Relaxed structures from a DFT study of interstitial B at the Σ3 (111)[1-10] symmetric tilt grain boundary in fluorite NiSi2

They can include metastable forms and reference structures, such as a clean host or a free molecule. Learned potentials proposed many of the starting structures, and made any amorphous part.

A periodic cell (BNi70Si140), relaxed in r2SCAN with the first 14 atoms held:
211
Lattice="9.5214 -3.2983 0 7.6171 6.5966 0 0 0 32.7343" pbc="T T T"
Si 1.904 0 1.201
Si 5.713 0 1.201
Si 9.521 0 1.201
Si 3.809 3.298 1.201
Si 7.617 3.298 1.201
Si 11.426 3.298 1.201
Si 15.234 3.298 1.201
Si 1.904 0 31.534
Si 5.713 0 31.534
Si 9.521 0 31.534
Si 3.809 3.298 31.534
Si 7.617 3.298 31.534
Si 11.426 3.298 31.534
Si 15.234 3.298 31.534
Ni 3.808 -1.098 2.08
Ni 7.617 -1.097 2.081
Ni 11.426 -1.098 2.081
Ni 5.713 2.201 2.079
Ni 9.521 2.2 2.079
Ni 13.329 2.201 2.08
Ni 7.616 5.498 2.081
Si 9.521 -2.197 2.655
Si 3.809 1.101 2.658
Si 7.617 1.102 2.657
Si 11.425 1.101 2.657
Si 5.712 4.399 2.658
Si 9.521 4.4 2.656
Si 13.33 4.4 2.657
Si 3.805 -1.105 4.309
Si 7.615 -1.102 4.311
Si 11.425 -1.106 4.311
Si 5.71 2.194 4.31
Si 9.52 2.194 4.309
Si 13.327 2.195 4.31
Si 7.612 5.492 4.311
Ni 9.519 -2.203 5.11
Ni 3.81 1.093 5.114
Ni 7.615 1.099 5.114
Ni 11.425 1.094 5.109
Ni 5.707 4.392 5.114
Ni 9.517 4.393 5.109
Ni 13.328 4.396 5.109
Si 1.902 -0.006 5.83
Si 5.714 -0.005 5.837
Si 9.519 -0.004 5.83
Si 3.805 3.291 5.837
Si 7.613 3.296 5.836
Si 11.423 3.294 5.828
Si 15.231 3.294 5.83
Si 9.519 -2.208 7.414
Si 3.811 1.086 7.419
Si 7.615 1.096 7.418
Si 11.423 1.089 7.414
Si 5.705 4.386 7.418
Si 9.518 4.389 7.413
Si 13.329 4.389 7.413
Ni 1.905 -0.01 8.178
Ni 5.72 -0.011 8.193
Ni 9.519 -0.008 8.178
Ni 3.801 3.281 8.192
Ni 7.612 3.297 8.192
Ni 11.424 3.289 8.175
Ni 15.231 3.287 8.178
Si 3.81 -1.109 8.943
Si 9.52 2.191 8.943
Si 13.328 2.187 8.943
Si 7.624 -1.114 8.956
Si 11.417 -1.113 8.955
Si 5.712 2.189 8.956
Si 7.617 5.497 8.955
Si 1.909 -0.016 10.523
Si 5.723 -0.014 10.536
Si 9.519 -0.007 10.522
Si 3.8 3.275 10.536
Si 7.611 3.295 10.535
Si 11.425 3.285 10.518
Si 15.228 3.28 10.522
Ni 9.516 2.193 11.249
Ni 13.322 2.179 11.249
Ni 3.815 -1.115 11.25
Ni 7.632 -1.124 11.27
Ni 11.406 -1.123 11.27
Ni 5.711 2.185 11.268
Ni 7.616 5.503 11.269
Si 11.416 1.087 12.049
Si 9.524 4.39 12.049
Si 13.331 4.377 12.049
Si 9.52 -2.212 12.116
Si 3.806 1.083 12.056
Si 7.618 1.087 12.055
Si 5.708 4.386 12.055
Si 3.833 -1.124 13.686
Si 7.608 -1.11 13.671
Si 11.432 -1.112 13.672
Si 5.711 2.183 13.723
Si 9.514 2.21 13.685
Si 13.308 2.165 13.684
Si 7.614 5.472 13.671
Ni 3.794 1.084 14.291
Ni 7.622 1.072 14.29
Ni 11.403 1.072 14.284
Ni 5.719 4.394 14.29
Ni 9.52 4.407 14.285
Ni 13.35 4.369 14.285
Ni 9.521 -2.214 14.432
Si 1.941 -0.032 15.175
Si 5.705 -0.018 15.167
Si 9.518 0.028 15.174
Si 3.808 3.292 15.166
Si 7.623 3.281 15.166
Si 11.426 3.284 15.167
Si 15.201 3.261 15.174
B 9.519 -2.22 16.368
Si 1.942 -0.031 17.561
Si 5.707 -0.018 17.569
Si 9.518 0.028 17.561
Si 3.809 3.292 17.57
Si 7.624 3.28 17.57
Si 11.426 3.284 17.569
Si 15.202 3.261 17.562
Ni 9.522 -2.214 18.305
Ni 3.795 1.085 18.446
Ni 7.623 1.072 18.446
Ni 5.72 4.394 18.446
Ni 11.404 1.072 18.451
Ni 9.521 4.408 18.451
Ni 13.352 4.37 18.45
Si 3.835 -1.123 19.049
Si 5.713 2.184 19.014
Si 9.515 2.21 19.05
Si 7.609 -1.11 19.064
Si 11.433 -1.111 19.064
Si 13.309 2.165 19.05
Si 7.616 5.473 19.064
Si 9.522 -2.211 20.62
Si 3.809 1.085 20.68
Si 7.62 1.089 20.68
Si 11.419 1.088 20.687
Si 5.711 4.387 20.681
Si 9.527 4.391 20.686
Si 13.333 4.378 20.686
Ni 3.818 -1.113 21.485
Ni 7.634 -1.122 21.466
Ni 11.409 -1.121 21.466
Ni 5.713 2.187 21.468
Ni 9.519 2.195 21.486
Ni 13.325 2.18 21.486
Ni 7.618 5.504 21.466
Si 1.912 -0.014 22.212
Si 5.726 -0.013 22.2
Si 9.521 -0.005 22.213
Si 3.803 3.277 22.2
Si 7.613 3.297 22.2
Si 11.427 3.286 22.216
Si 15.23 3.282 22.213
Si 3.811 -1.109 23.792
Si 7.625 -1.114 23.78
Si 11.417 -1.113 23.781
Si 5.713 2.189 23.78
Si 9.521 2.191 23.793
Si 13.328 2.187 23.793
Si 7.618 5.496 23.781
Ni 5.72 -0.011 24.543
Ni 3.802 3.281 24.544
Ni 7.612 3.296 24.544
Ni 1.905 -0.01 24.558
Ni 9.519 -0.008 24.558
Ni 11.425 3.289 24.56
Ni 15.232 3.287 24.558
Si 9.52 -2.208 25.322
Si 3.811 1.086 25.317
Si 7.616 1.096 25.317
Si 11.424 1.089 25.322
Si 5.705 4.386 25.317
Si 9.518 4.389 25.322
Si 13.329 4.389 25.322
Si 1.901 -0.008 26.906
Si 5.712 -0.007 26.899
Si 9.518 -0.007 26.906
Si 3.803 3.288 26.899
Si 7.612 3.294 26.899
Si 11.421 3.291 26.908
Si 15.229 3.291 26.906
Ni 9.518 -2.205 27.626
Ni 3.808 1.091 27.622
Ni 7.613 1.096 27.622
Ni 11.424 1.092 27.627
Ni 5.706 4.39 27.621
Ni 9.516 4.39 27.627
Ni 13.326 4.393 27.626
Si 3.804 -1.107 28.426
Si 7.614 -1.104 28.424
Si 11.424 -1.108 28.424
Si 5.709 2.192 28.426
Si 9.518 2.192 28.426
Si 13.326 2.193 28.425
Si 7.611 5.49 28.424
Si 9.52 -2.198 30.082
Si 3.808 1.1 30.078
Si 7.616 1.101 30.078
Si 11.425 1.1 30.079
Si 5.711 4.398 30.078
Si 9.521 4.399 30.08
Si 13.329 4.399 30.079
Ni 3.807 -1.098 30.655
Ni 7.616 -1.098 30.654
Ni 11.425 -1.099 30.654
Ni 5.712 2.2 30.655
Ni 9.521 2.2 30.655
Ni 13.329 2.2 30.655
Ni 7.616 5.497 30.654

A periodic cell (BNi70Si140), relaxed in r2SCAN with the first 14 atoms held:
211
Lattice="9.5214 -3.2983 0 7.6171 6.5966 0 0 0 32.7343" pbc="T T T"
Si 1.904 0 1.201
Si 5.713 0 1.201
Si 9.521 0 1.201
Si 3.809 3.298 1.201
Si 7.617 3.298 1.201
Si 11.426 3.298 1.201
Si 15.234 3.298 1.201
Si 1.904 0 31.534
Si 5.713 0 31.534
Si 9.521 0 31.534
Si 3.809 3.298 31.534
Si 7.617 3.298 31.534
Si 11.426 3.298 31.534
Si 15.234 3.298 31.534
Ni 3.807 -1.099 2.078
Ni 7.616 -1.098 2.076
Ni 11.425 -1.097 2.078
Ni 5.714 2.2 2.078
Ni 9.521 2.2 2.074
Ni 13.33 2.2 2.075
Ni 7.617 5.499 2.075
Si 3.808 1.101 2.646
Si 9.521 -2.197 2.651
Si 7.618 1.101 2.653
Si 11.425 1.103 2.652
Si 5.712 4.399 2.651
Si 9.52 4.398 2.652
Si 13.329 4.399 2.65
Si 3.804 -1.107 4.306
Si 7.614 -1.106 4.304
Si 11.424 -1.101 4.306
Si 5.715 2.191 4.306
Si 9.52 2.193 4.303
Si 13.33 2.192 4.303
Si 7.617 5.494 4.304
Ni 9.52 -2.201 5.1
Ni 3.808 1.094 5.097
Ni 7.622 1.092 5.106
Ni 11.424 1.1 5.106
Ni 5.716 4.391 5.1
Ni 9.517 4.389 5.106
Ni 13.327 4.39 5.099
Si 1.903 -0.006 5.818
Si 5.713 -0.007 5.817
Si 9.525 -0.006 5.83
Si 3.808 3.294 5.817
Si 7.615 3.289 5.829
Si 11.423 3.296 5.829
Si 15.234 3.292 5.818
Si 9.522 -2.208 7.403
Si 3.809 1.088 7.4
Si 7.626 1.084 7.409
Si 11.425 1.098 7.409
Si 5.714 4.386 7.402
Si 9.513 4.382 7.408
Si 13.329 4.387 7.402
Ni 1.902 -0.015 8.159
Ni 5.718 -0.012 8.159
Ni 9.535 -0.014 8.187
Ni 3.807 3.291 8.158
Ni 7.609 3.277 8.186
Ni 11.421 3.3 8.186
Ni 15.234 3.287 8.165
Si 3.811 -1.096 8.945
Si 7.623 -1.111 8.929
Si 11.44 -1.119 8.945
Si 5.701 2.181 8.943
Si 9.523 2.188 8.946
Si 13.33 2.191 8.929
Si 7.616 5.482 8.929
Si 1.889 -0.027 10.496
Si 5.732 -0.023 10.496
Si 9.54 -0.017 10.527
Si 13.328 0.004 10.496
Si 7.607 3.268 10.526
Si 11.419 3.3 10.526
Si 15.235 3.283 10.505
Ni 7.631 -1.118 11.237
Ni 13.325 2.196 11.237
Ni 7.607 5.471 11.237
Ni 3.81 -1.08 11.262
Ni 11.455 -1.134 11.263
Ni 5.682 2.167 11.26
Ni 9.521 2.183 11.261
Si 9.521 -2.226 12.03
Si 7.619 1.079 12.038
Si 11.428 1.088 12.039
Si 5.702 4.386 12.03
Si 9.516 4.383 12.038
Si 13.339 4.388 12.03
Si 3.809 1.084 12.104
Si 3.817 -1.087 13.641
Si 11.448 -1.135 13.641
Si 5.687 2.175 13.639
Si 7.672 -1.121 13.679
Si 9.522 2.183 13.725
Si 13.309 2.231 13.68
Si 7.588 5.437 13.679
B 3.816 1.088 14.207
Ni 9.586 -2.247 14.269
Ni 11.44 1.029 14.277
Ni 7.566 1.1 14.276
Ni 5.656 4.344 14.269
Ni 9.565 4.421 14.277
Ni 13.329 4.452 14.269
Si 1.93 -0.014 15.182
Si 5.701 0.007 15.179
Si 9.494 -0.019 15.163
Si 3.8 3.26 15.179
Si 7.63 3.311 15.163
Si 11.447 3.261 15.163
Si 15.237 3.283 15.157
Ni 3.81 1.081 16.193
Si 1.964 0.013 17.597
Si 5.662 0.02 17.596
Si 9.524 -0.026 17.568
Si 3.808 3.218 17.595
Si 7.612 3.287 17.569
Si 11.436 3.288 17.569
Si 15.237 3.282 17.567
Ni 9.546 -2.227 18.441
Ni 7.603 1.083 18.436
Ni 11.435 1.067 18.436
Ni 5.695 4.366 18.44
Ni 9.533 4.394 18.437
Ni 13.33 4.405 18.44
Ni 3.811 1.082 18.567
Si 7.636 -1.121 19.034
Si 9.524 2.181 19.007
Si 13.327 2.197 19.033
Si 7.607 5.467 19.035
Si 3.811 -1.137 19.103
Si 11.41 -1.107 19.103
Si 5.732 2.191 19.103
Si 9.526 -2.215 20.681
Si 7.619 1.083 20.677
Si 11.432 1.086 20.677
Si 5.712 4.384 20.68
Si 9.523 4.388 20.678
Si 13.334 4.388 20.68
Si 3.812 1.087 20.766
Ni 3.811 -1.124 21.513
Ni 7.625 -1.116 21.482
Ni 11.419 -1.106 21.513
Ni 5.726 2.191 21.513
Ni 9.524 2.186 21.466
Ni 13.332 2.192 21.481
Ni 7.614 5.481 21.482
Si 1.898 -0.017 22.222
Si 5.725 -0.018 22.222
Si 9.519 -0.007 22.218
Si 3.812 3.296 22.221
Si 7.628 3.288 22.218
Si 11.427 3.278 22.218
Si 15.237 3.286 22.215
Si 3.81 -1.115 23.81
Si 7.621 -1.111 23.793
Si 11.422 -1.107 23.81
Si 5.72 2.191 23.81
Si 9.523 2.188 23.784
Si 13.331 2.191 23.792
Si 7.616 5.485 23.793
Ni 1.901 -0.012 24.565
Ni 5.716 -0.013 24.565
Ni 9.516 -0.004 24.565
Ni 3.809 3.292 24.565
Ni 7.625 3.289 24.566
Ni 11.424 3.281 24.566
Ni 15.234 3.288 24.561
Si 9.519 -2.206 25.328
Si 3.808 1.09 25.325
Si 7.615 1.091 25.332
Si 11.423 1.087 25.332
Si 5.715 4.389 25.327
Si 9.523 4.388 25.332
Si 13.328 4.385 25.328
Si 1.9 -0.008 26.913
Si 5.712 -0.008 26.913
Si 9.518 -0.006 26.913
Si 3.806 3.293 26.913
Si 7.617 3.291 26.914
Si 11.422 3.289 26.913
Si 15.231 3.291 26.911
Ni 9.518 -2.204 27.631
Ni 3.806 1.093 27.628
Ni 7.614 1.093 27.636
Ni 11.423 1.091 27.636
Ni 5.712 4.391 27.631
Ni 9.52 4.391 27.636
Ni 13.326 4.39 27.631
Si 3.807 -1.105 28.43
Si 7.613 -1.107 28.43
Si 11.423 -1.107 28.43
Si 5.709 2.192 28.43
Si 9.519 2.192 28.432
Si 13.328 2.191 28.43
Si 7.615 5.492 28.43
Si 9.521 -2.198 30.083
Si 3.808 1.101 30.083
Si 7.617 1.101 30.086
Si 11.426 1.1 30.086
Si 5.713 4.399 30.084
Si 9.522 4.399 30.086
Si 13.33 4.399 30.084
Ni 3.809 -1.098 30.658
Ni 7.617 -1.099 30.658
Ni 11.425 -1.099 30.657
Ni 5.712 2.2 30.657
Ni 9.521 2.2 30.66
Ni 13.33 2.2 30.658
Ni 7.617 5.498 30.658

A periodic cell (BNi70Si140), relaxed in r2SCAN with the first 14 atoms held:
211
Lattice="9.5214 -3.2983 0 7.6171 6.5966 0 0 0 32.7343" pbc="T T T"
Si 1.904 0 1.201
Si 5.713 0 1.201
Si 9.521 0 1.201
Si 3.809 3.298 1.201
Si 7.617 3.298 1.201
Si 11.426 3.298 1.201
Si 15.234 3.298 1.201
Si 1.904 0 31.534
Si 5.713 0 31.534
Si 9.521 0 31.534
Si 3.809 3.298 31.534
Si 7.617 3.298 31.534
Si 11.426 3.298 31.534
Si 15.234 3.298 31.534
Ni 3.809 -1.097 2.078
Ni 7.618 -1.097 2.079
Ni 11.425 -1.098 2.079
Ni 5.712 2.2 2.082
Ni 9.521 2.201 2.075
Ni 13.331 2.201 2.076
Ni 7.618 5.499 2.081
Si 9.521 -2.196 2.656
Si 3.808 1.102 2.656
Si 7.617 1.102 2.654
Si 11.426 1.102 2.652
Si 5.713 4.4 2.653
Si 9.523 4.4 2.655
Si 13.331 4.4 2.654
Si 3.81 -1.093 4.307
Si 7.616 -1.098 4.308
Si 11.422 -1.097 4.308
Si 5.71 2.2 4.31
Si 9.517 2.202 4.304
Si 13.329 2.199 4.306
Si 7.619 5.498 4.309
Ni 9.519 -2.197 5.111
Ni 3.804 1.105 5.116
Ni 7.615 1.102 5.107
Ni 11.421 1.106 5.1
Ni 5.713 4.4 5.107
Ni 9.528 4.401 5.106
Ni 13.329 4.398 5.104
Si 1.9 0.001 5.835
Si 5.71 0 5.823
Si 9.521 0.004 5.828
Si 13.325 0.009 5.826
Si 7.62 3.304 5.822
Si 11.427 3.301 5.834
Si 15.232 3.3 5.832
Si 9.517 -2.195 7.416
Si 3.8 1.105 7.418
Si 7.615 1.105 7.41
Si 11.418 1.106 7.405
Si 5.712 4.403 7.41
Si 9.531 4.403 7.41
Si 13.329 4.397 7.409
Ni 1.896 0 8.188
Ni 5.708 -0.002 8.166
Ni 9.518 0.007 8.178
Ni 13.318 0.018 8.171
Ni 7.629 3.311 8.165
Ni 11.434 3.297 8.189
Ni 15.232 3.299 8.183
Si 3.807 -1.097 8.947
Si 7.615 -1.095 8.941
Si 11.422 -1.094 8.942
Si 5.713 2.21 8.898
Si 9.525 2.207 8.949
Si 13.334 2.206 8.975
Si 7.612 5.5 8.963
Si 1.889 -0.001 10.533
Si 5.706 0.001 10.507
Si 9.524 0.008 10.522
Si 13.317 0.021 10.515
Si 7.633 3.313 10.511
Si 11.433 3.307 10.539
Si 15.232 3.316 10.532
Ni 3.799 -1.093 11.25
Ni 7.617 -1.084 11.244
Ni 11.422 -1.097 11.248
Ni 5.711 2.223 11.164
Ni 9.527 2.208 11.261
Ni 13.342 2.219 11.308
Ni 7.6 5.501 11.286
Si 3.815 1.099 12.041
Si 7.61 1.105 12.042
Si 9.509 -2.178 12.059
Si 11.428 1.098 12.06
Si 5.713 4.404 12.098
Si 9.524 4.412 12.073
Si 13.328 4.446 12.076
Si 5.715 2.211 13.451
Si 3.825 -1.086 13.738
Si 7.593 -1.086 13.729
Si 11.423 -1.113 13.676
Si 9.523 2.189 13.687
Si 13.329 2.169 13.735
Si 7.611 5.5 13.714
Ni 9.537 -2.196 14.282
Ni 3.856 1.148 14.285
Ni 7.576 1.144 14.286
Ni 11.419 1.082 14.294
Ni 13.324 4.339 14.297
Ni 9.496 4.397 14.302
Ni 5.712 4.352 14.402
Si 1.945 0.018 15.16
Si 9.483 0.006 15.162
Si 3.783 3.268 15.184
Si 7.634 3.268 15.179
Si 11.403 3.291 15.159
Si 15.25 3.32 15.153
Si 5.716 1.307 15.783
B 5.715 3.401 16.339
Si 15.236 3.296 17.545
Si 1.907 -0.015 17.572
Si 9.521 -0.022 17.573
Si 3.784 3.225 17.581
Si 7.648 3.229 17.579
Si 11.416 3.27 17.555
Si 5.716 -0.034 17.682
Ni 5.714 4.311 18.292
Ni 9.507 -2.239 18.449
Ni 11.444 1.066 18.443
Ni 9.512 4.366 18.44
Ni 13.328 4.378 18.424
Ni 3.795 1.08 18.497
Ni 7.634 1.085 18.5
Si 3.79 -1.137 19.044
Si 13.346 2.168 19.001
Si 7.605 5.454 19.011
Si 7.626 -1.13 19.054
Si 11.393 -1.136 19.064
Si 5.712 2.138 19.149
Si 9.556 2.166 19.068
Si 5.715 4.361 20.603
Si 9.518 -2.227 20.685
Si 3.804 1.075 20.725
Si 7.628 1.079 20.727
Si 11.43 1.069 20.68
Si 9.52 4.367 20.677
Si 13.332 4.375 20.667
Ni 13.351 2.166 21.437
Ni 7.599 5.457 21.447
Ni 3.809 -1.131 21.48
Ni 7.615 -1.125 21.486
Ni 11.416 -1.127 21.498
Ni 5.716 2.185 21.51
Ni 9.538 2.175 21.499
Si 1.893 -0.037 22.201
Si 5.71 -0.028 22.219
Si 9.522 -0.025 22.224
Si 3.804 3.279 22.217
Si 7.628 3.276 22.223
Si 11.447 3.269 22.203
Si 15.236 3.272 22.203
Si 3.811 -1.123 23.79
Si 7.615 -1.122 23.795
Si 11.422 -1.118 23.801
Si 5.715 2.187 23.806
Si 9.527 2.181 23.801
Si 13.339 2.175 23.766
Si 7.611 5.471 23.772
Ni 1.897 -0.028 24.543
Ni 11.44 3.274 24.548
Ni 5.71 -0.017 24.559
Ni 9.515 -0.019 24.566
Ni 3.804 3.283 24.561
Ni 7.623 3.282 24.567
Ni 15.234 3.275 24.552
Si 9.519 -2.221 25.322
Si 3.8 1.08 25.319
Si 7.613 1.082 25.329
Si 11.422 1.081 25.327
Si 5.712 4.379 25.326
Si 9.53 4.376 25.321
Si 13.333 4.379 25.324
Si 1.898 -0.016 26.899
Si 5.709 -0.013 26.907
Si 9.517 -0.013 26.912
Si 3.803 3.288 26.908
Si 7.615 3.287 26.912
Si 11.428 3.284 26.903
Si 15.231 3.284 26.904
Ni 9.518 -2.213 27.626
Ni 3.801 1.087 27.622
Ni 7.612 1.088 27.634
Ni 11.421 1.089 27.631
Ni 5.71 4.386 27.631
Ni 9.524 4.385 27.625
Ni 13.329 4.386 27.628
Si 3.808 -1.11 28.427
Si 7.615 -1.111 28.428
Si 11.421 -1.111 28.427
Si 5.705 2.187 28.426
Si 9.518 2.188 28.429
Si 13.327 2.188 28.428
Si 7.617 5.484 28.426
Si 9.521 -2.199 30.079
Si 3.807 1.099 30.078
Si 7.617 1.1 30.083
Si 11.425 1.1 30.082
Si 5.712 4.398 30.084
Si 9.522 4.398 30.08
Si 13.33 4.398 30.081
Ni 3.808 -1.099 30.656
Ni 7.617 -1.1 30.657
Ni 11.425 -1.099 30.655
Ni 5.711 2.199 30.656
Ni 9.521 2.2 30.658
Ni 13.329 2.2 30.657
Ni 7.617 5.497 30.654

A periodic cell (BNi70Si140), relaxed in r2SCAN with the first 14 atoms held:
211
Lattice="9.5214 -3.2983 0 7.6171 6.5966 0 0 0 32.7343" pbc="T T T"
Si 1.904 0 1.201
Si 5.713 0 1.201
Si 9.521 0 1.201
Si 3.809 3.298 1.201
Si 7.617 3.298 1.201
Si 11.426 3.298 1.201
Si 15.234 3.298 1.201
Si 1.904 0 31.534
Si 5.713 0 31.534
Si 9.521 0 31.534
Si 3.809 3.298 31.534
Si 7.617 3.298 31.534
Si 11.426 3.298 31.534
Si 15.234 3.298 31.534
Ni 3.809 -1.097 2.079
Ni 7.618 -1.098 2.079
Ni 11.426 -1.097 2.079
Ni 5.714 2.201 2.079
Ni 9.523 2.201 2.08
Ni 13.331 2.201 2.077
Ni 7.618 5.499 2.079
Si 9.524 -2.196 2.656
Si 3.81 1.103 2.655
Si 7.619 1.102 2.656
Si 11.428 1.103 2.656
Si 5.714 4.401 2.654
Si 9.523 4.401 2.656
Si 13.331 4.4 2.653
Si 3.816 -1.096 4.308
Si 7.626 -1.099 4.309
Si 11.432 -1.098 4.309
Si 5.723 2.199 4.309
Si 9.53 2.2 4.31
Si 13.337 2.199 4.306
Si 7.626 5.497 4.308
Ni 9.53 -2.199 5.11
Ni 3.817 1.105 5.108
Ni 7.628 1.099 5.111
Ni 11.435 1.102 5.112
Ni 5.721 4.4 5.106
Ni 9.532 4.399 5.11
Ni 13.338 4.399 5.104
Si 1.915 0.002 5.831
Si 5.721 0 5.827
Si 9.533 -0.001 5.832
Si 3.818 3.302 5.834
Si 7.626 3.301 5.827
Si 11.437 3.3 5.832
Si 15.242 3.3 5.829
Si 9.539 -2.202 7.413
Si 3.824 1.105 7.411
Si 7.635 1.096 7.414
Si 11.442 1.102 7.416
Si 5.727 4.4 7.41
Si 9.539 4.398 7.413
Si 13.344 4.398 7.408
Ni 1.927 0 8.181
Ni 5.726 -0.001 8.172
Ni 9.544 -0.006 8.184
Ni 3.826 3.307 8.188
Ni 7.632 3.299 8.174
Ni 11.447 3.301 8.185
Ni 15.248 3.298 8.179
Si 7.633 -1.1 8.939
Si 5.729 2.198 8.94
Si 9.541 2.2 8.933
Si 7.636 5.5 8.937
Si 3.829 -1.098 8.958
Si 11.452 -1.102 8.953
Si 13.349 2.205 8.963
Si 1.937 -0.001 10.527
Si 5.725 -0.007 10.515
Si 9.559 -0.011 10.524
Si 3.834 3.309 10.533
Si 7.638 3.306 10.513
Si 11.454 3.303 10.532
Si 15.252 3.299 10.524
Ni 7.634 -1.1 11.244
Ni 5.731 2.194 11.244
Ni 9.544 2.197 11.232
Ni 7.64 5.503 11.241
Ni 3.835 -1.1 11.279
Ni 11.468 -1.107 11.269
Ni 13.353 2.213 11.286
Si 9.546 -2.192 12.039
Si 7.641 1.101 11.994
Si 5.739 4.397 12.047
Si 9.543 4.399 12.045
Si 3.845 1.091 12.088
Si 11.449 1.099 12.052
Si 13.355 4.409 12.096
Si 9.581 2.213 13.63
Si 3.862 -1.092 13.747
Si 7.634 -1.101 13.656
Si 11.526 -1.12 13.707
Si 5.731 2.196 13.655
Si 13.368 2.245 13.748
Si 7.648 5.53 13.666
Ni 7.655 1.11 14.224
Ni 9.565 -2.17 14.271
Ni 3.927 1.068 14.347
Ni 11.458 1.107 14.287
Ni 5.749 4.399 14.278
Ni 9.54 4.39 14.278
Ni 13.384 4.479 14.353
B 5.74 -0.001 15.005
Si 9.601 -0.019 15.137
Si 7.641 3.36 15.139
Si 1.936 -0.004 15.164
Si 3.852 3.307 15.167
Si 11.453 3.313 15.165
Si 15.29 3.309 15.167
Si 7.393 0.952 16.31
Si 5.457 -0.168 17.238
Si 9.542 -0.06 17.576
Si 1.874 -0.034 17.564
Si 3.791 3.266 17.565
Si 7.58 3.327 17.577
Si 11.394 3.271 17.566
Si 15.223 3.275 17.566
Ni 3.817 1.036 18.401
Ni 7.592 1.073 18.437
Ni 11.394 1.065 18.44
Ni 5.692 4.364 18.448
Ni 13.3 4.4 18.396
Ni 9.498 -2.206 18.454
Ni 9.479 4.355 18.45
Si 11.442 -1.15 19.039
Si 13.303 2.185 18.997
Si 3.76 -1.15 19.07
Si 7.576 -1.146 19.081
Si 5.665 2.168 19.082
Si 9.511 2.171 19.078
Si 7.586 5.496 19.062
Si 13.304 4.383 20.649
Si 9.496 -2.218 20.688
Si 3.797 1.059 20.656
Si 7.578 1.064 20.688
Si 11.4 1.069 20.675
Si 5.69 4.366 20.681
Si 9.49 4.368 20.689
Ni 3.779 -1.134 21.487
Ni 7.59 -1.125 21.493
Ni 11.417 -1.133 21.47
Ni 5.687 2.167 21.492
Ni 9.484 2.162 21.48
Ni 13.303 2.181 21.452
Ni 7.59 5.476 21.488
Si 1.883 -0.026 22.215
Si 5.681 -0.033 22.219
Si 9.509 -0.036 22.211
Si 3.789 3.28 22.203
Si 7.59 3.277 22.218
Si 11.399 3.265 22.203
Si 15.205 3.273 22.208
Si 3.789 -1.122 23.793
Si 7.597 -1.12 23.795
Si 11.412 -1.123 23.784
Si 5.694 2.175 23.795
Si 9.499 2.174 23.789
Si 13.31 2.18 23.774
Si 7.598 5.478 23.795
Ni 3.79 3.283 24.548
Ni 11.405 3.273 24.548
Ni 1.886 -0.02 24.56
Ni 5.692 -0.022 24.564
Ni 9.508 -0.025 24.555
Ni 7.598 3.279 24.561
Ni 15.211 3.276 24.554
Si 9.501 -2.221 25.322
Si 3.79 1.083 25.322
Si 7.6 1.077 25.32
Si 11.408 1.079 25.321
Si 5.693 4.379 25.323
Si 9.504 4.377 25.322
Si 13.308 4.375 25.321
Si 1.89 -0.014 26.907
Si 5.697 -0.014 26.91
Si 9.509 -0.016 26.905
Si 3.794 3.287 26.902
Si 7.602 3.285 26.908
Si 11.411 3.282 26.903
Si 15.218 3.284 26.905
Ni 9.506 -2.213 27.626
Ni 3.795 1.09 27.625
Ni 7.605 1.085 27.624
Ni 11.412 1.086 27.626
Ni 5.699 4.385 27.627
Ni 9.509 4.384 27.626
Ni 13.314 4.383 27.625
Si 3.796 -1.109 28.426
Si 7.603 -1.113 28.425
Si 11.411 -1.113 28.426
Si 5.702 2.186 28.425
Si 9.509 2.186 28.426
Si 13.316 2.186 28.428
Si 7.605 5.483 28.426
Si 9.519 -2.199 30.08
Si 3.806 1.1 30.08
Si 7.615 1.099 30.081
Si 11.423 1.1 30.08
Si 5.71 4.398 30.081
Si 9.519 4.398 30.08
Si 13.327 4.397 30.081
Ni 3.807 -1.099 30.654
Ni 7.615 -1.099 30.654
Ni 11.424 -1.099 30.655
Ni 5.711 2.199 30.654
Ni 9.52 2.199 30.655
Ni 13.328 2.199 30.657
Ni 7.615 5.497 30.655
